Relaxed structures: Zn3Al2Te6

One point defect at a time was put into Zn3Al2Te6: Al vacancy (site 2 of 2); Zn vacancy; Te vacancy (site 3 of 4). The perfect cell has 33 atoms. Its lattice was held, and the atoms relaxed.

A neutral Al vacancy (site 2 of 2) in Zn3Al2Te6 (R3), 33-atom cell, spin-polarized, relaxed in r2SCAN (VASP):
32
Lattice="-3.7126 -6.4303 0 7.4251 0 0 0 0 21.0035" pbc="T T T"
Te 3.713 -2.143 0.845
Te 0 -4.287 0.898
Te 0 0 1.081
Al 3.713 -2.143 3.525
Al 0 -4.287 3.578
Te 2.51 -4.337 4.36
Te 6.213 -2.088 4.36
Te 2.414 -0.006 4.36
Zn -1.25 -6.361 7.061
Zn 2.421 -4.332 7.061
Zn -1.171 -2.168 7.061
Te 3.713 -2.143 7.935
Te 0 -4.287 8.046
Te 0 0 7.982
Al 3.713 -2.143 10.652
Te -1.283 -6.371 11.319
Te 2.446 -4.356 11.319
Te -1.163 -2.134 11.319
Zn 2.551 -4.156 13.911
Zn 6.036 -2.143 13.911
Zn 2.55 -0.132 13.911
Te 0 -4.287 14.839
Te 0 0 14.841
Te 3.713 -2.143 15.058
Al 0 -4.287 17.496
Al 0 0 17.497
Te 2.502 -4.238 18.337
Te 6.132 -2.144 18.337
Te 2.504 -0.048 18.337
Zn -1.372 -6.396 21
Zn 2.512 -4.421 21
Zn -1.14 -2.044 21

A neutral Al vacancy (site 2 of 2) in Zn3Al2Te6 (R3), 33-atom cell, spin-polarized, relaxed in PBEsol (VASP):
32
Lattice="-3.6717 -6.3595 0 7.3433 0 0 0 0 20.7967" pbc="T T T"
Te 0 -4.24 0.881
Te 3.672 -2.12 0.854
Te 0 0 1.112
Al 3.672 -2.12 3.535
Al 0 -4.24 3.563
Te 2.517 -4.36 4.334
Te -1.155 -2 4.334
Te 2.309 0 4.334
Zn -1.25 -6.272 7.008
Zn 2.385 -4.306 7.008
Zn -1.135 -2.141 7.008
Te 3.672 -2.12 7.833
Te 0 0 8.023
Te 0 -4.24 8.07
Al 3.672 -2.12 10.536
Te -1.303 -6.251 11.155
Te 2.393 -4.362 11.155
Te -1.09 -2.106 11.155
Zn 2.521 -4.115 13.734
Zn 5.974 -2.119 13.734
Zn 2.519 -0.126 13.734
Te 0 -4.24 14.663
Te 0 0 14.664
Te 3.672 -2.12 14.903
Al 0 -4.24 17.326
Al 0 0 17.323
Te 2.513 -4.128 18.144
Te 5.99 -2.119 18.144
Te 2.512 -0.112 18.144
Zn -1.361 -6.332 20.787
Zn 2.493 -4.372 20.787
Zn -1.132 -2.015 20.787

A neutral Zn vacancy in Zn3Al2Te6 (R3), 33-atom cell, relaxed in r2SCAN (VASP):
32
Lattice="-3.7126 -6.4303 0 7.4251 0 0 0 0 21.0035" pbc="T T T"
Te 0.042 -4.288 0.885
Te 3.756 -2.143 0.864
Te 0.064 -0.012 1.077
Al -0.066 -4.308 3.543
Al 3.641 -2.157 3.522
Te 2.427 -4.354 4.393
Te 6.139 -2.108 4.364
Te 2.346 -0.017 4.396
Zn 2.12 -4.299 7.042
Zn 6.053 -2.333 6.993
Zn -1.334 -6.345 7.076
Te 3.522 -2.193 7.906
Te 7.193 -0.069 7.948
Te -0.207 -4.293 8.178
Al 3.335 -2.228 10.536
Al 7.125 -0.041 10.637
Te 2.213 -0.002 11.342
Te 2.115 -4.367 11.446
Te 5.73 -2.241 11.702
Zn -0.899 -6.333 14.048
Zn 2.877 -4.207 14.062
Te 4.444 -2.009 14.237
Te 0.341 -4.125 14.864
Te 0.329 -0.002 14.875
Al -3.498 -6.381 17.492
Al 0.215 -4.27 17.471
Te -1.114 -2.118 18.286
Te 2.714 -0.039 18.323
Te 2.699 -4.198 18.352
Zn -1.081 -2.026 20.947
Zn -1.323 -6.402 20.961
Zn 2.59 -4.431 20.996

A neutral Zn vacancy in Zn3Al2Te6 (R3), 33-atom cell, relaxed in PBEsol (VASP):
32
Lattice="-3.6717 -6.3595 0 7.3433 0 0 0 0 20.7967" pbc="T T T"
Te 0.036 -4.242 0.85
Te 3.703 -2.119 0.852
Te 0.055 -0.01 1.102
Al -0.067 -4.254 3.51
Al 3.595 -2.125 3.509
Te 6.11 -2.014 4.305
Te 2.429 -4.36 4.353
Te 2.249 -0.002 4.361
Zn 6.007 -2.292 6.91
Zn -1.319 -6.252 7.025
Zn 2.101 -4.242 6.984
Te 3.501 -2.152 7.816
Te 7.125 -0.054 7.878
Te -0.198 -4.219 8.153
Al 3.325 -2.21 10.451
Al 7.061 -0.063 10.565
Te -1.42 -6.3 11.223
Te 2.045 -4.325 11.344
Te 5.725 -2.283 11.606
Zn -0.875 -6.276 13.897
Zn 2.854 -4.167 13.922
Te 4.42 -2.003 14.126
Te 0.317 -4.052 14.691
Te 0.305 -0.061 14.676
Al -3.483 -6.326 17.298
Al 0.189 -4.229 17.298
Te 2.684 -4.11 18.149
Te -1.188 -2.1 18.097
Te 2.69 -0.101 18.124
Zn -1.322 -6.338 20.742
Zn -1.087 -1.999 20.741
Zn 2.558 -4.385 20.771

A neutral Te vacancy (site 3 of 4) in Zn3Al2Te6 (R3), 33-atom cell, relaxed in r2SCAN (VASP):
32
Lattice="-3.7126 -6.4303 0 7.4251 0 0 0 0 21.0035" pbc="T T T"
Zn -1.974 -6.334 0.103
Zn 2.76 -4.973 0.103
Zn -0.786 -1.554 0.103
Te 0 -4.287 0.846
Te 3.713 -2.143 0.788
Al 3.713 -2.143 3.411
Al 0 -4.287 3.481
Te 2.521 -4.347 4.27
Te 6.217 -2.074 4.27
Te 2.4 -0.009 4.27
Zn -1.145 -6.322 6.932
Zn 2.334 -4.261 6.932
Zn -1.19 -2.278 6.932
Te 3.713 -2.143 7.846
Te 0 0 7.824
Te 0 -4.287 8.024
Al 3.713 -2.143 10.514
Al 0 0 10.495
Te -1.208 -6.38 11.342
Te 2.417 -4.287 11.342
Te -1.209 -2.194 11.342
Zn 2.57 -4.158 14.008
Zn 6.029 -2.126 14.008
Zn 2.539 -0.146 14.008
Te 0 0 14.848
Te 0 -4.287 14.921
Te 3.713 -2.143 15.143
Al 0 0 17.484
Al 0 -4.287 17.618
Te 2.513 -4.313 18.464
Te 6.191 -2.097 18.464
Te 2.433 -0.02 18.464

A neutral Te vacancy (site 3 of 4) in Zn3Al2Te6 (R3), 33-atom cell, relaxed in PBEsol (VASP):
32
Lattice="-3.6717 -6.3595 0 7.3433 0 0 0 0 20.7967" pbc="T T T"
Zn -1.974 -6.281 0.108
Zn 2.755 -4.928 0.108
Zn -0.781 -1.51 0.108
Te 0 -4.24 0.796
Te 3.672 -2.12 0.76
Al 0 -4.24 3.432
Al 3.672 -2.12 3.383
Te 2.523 -4.359 4.213
Te 6.185 -1.995 4.213
Te 2.307 -0.005 4.213
Zn -1.139 -6.245 6.854
Zn 2.306 -4.223 6.854
Zn -1.167 -2.251 6.854
Te 3.672 -2.12 7.741
Te 0 0 7.748
Te 0 -4.24 7.981
Al 3.672 -2.12 10.41
Al 0 0 10.415
Te -1.153 -6.25 11.228
Te 2.318 -4.234 11.228
Te -1.164 -2.236 11.228
Zn 2.535 -4.1 13.872
Zn 5.955 -2.114 13.872
Zn 2.525 -0.145 13.872
Te 0 0 14.674
Te 0 -4.24 14.784
Te 3.672 -2.12 15.052
Al 0 0 17.308
Al 0 -4.24 17.476
Te 2.526 -4.211 18.292
Te 6.055 -2.066 18.292
Te 2.433 -0.082 18.292
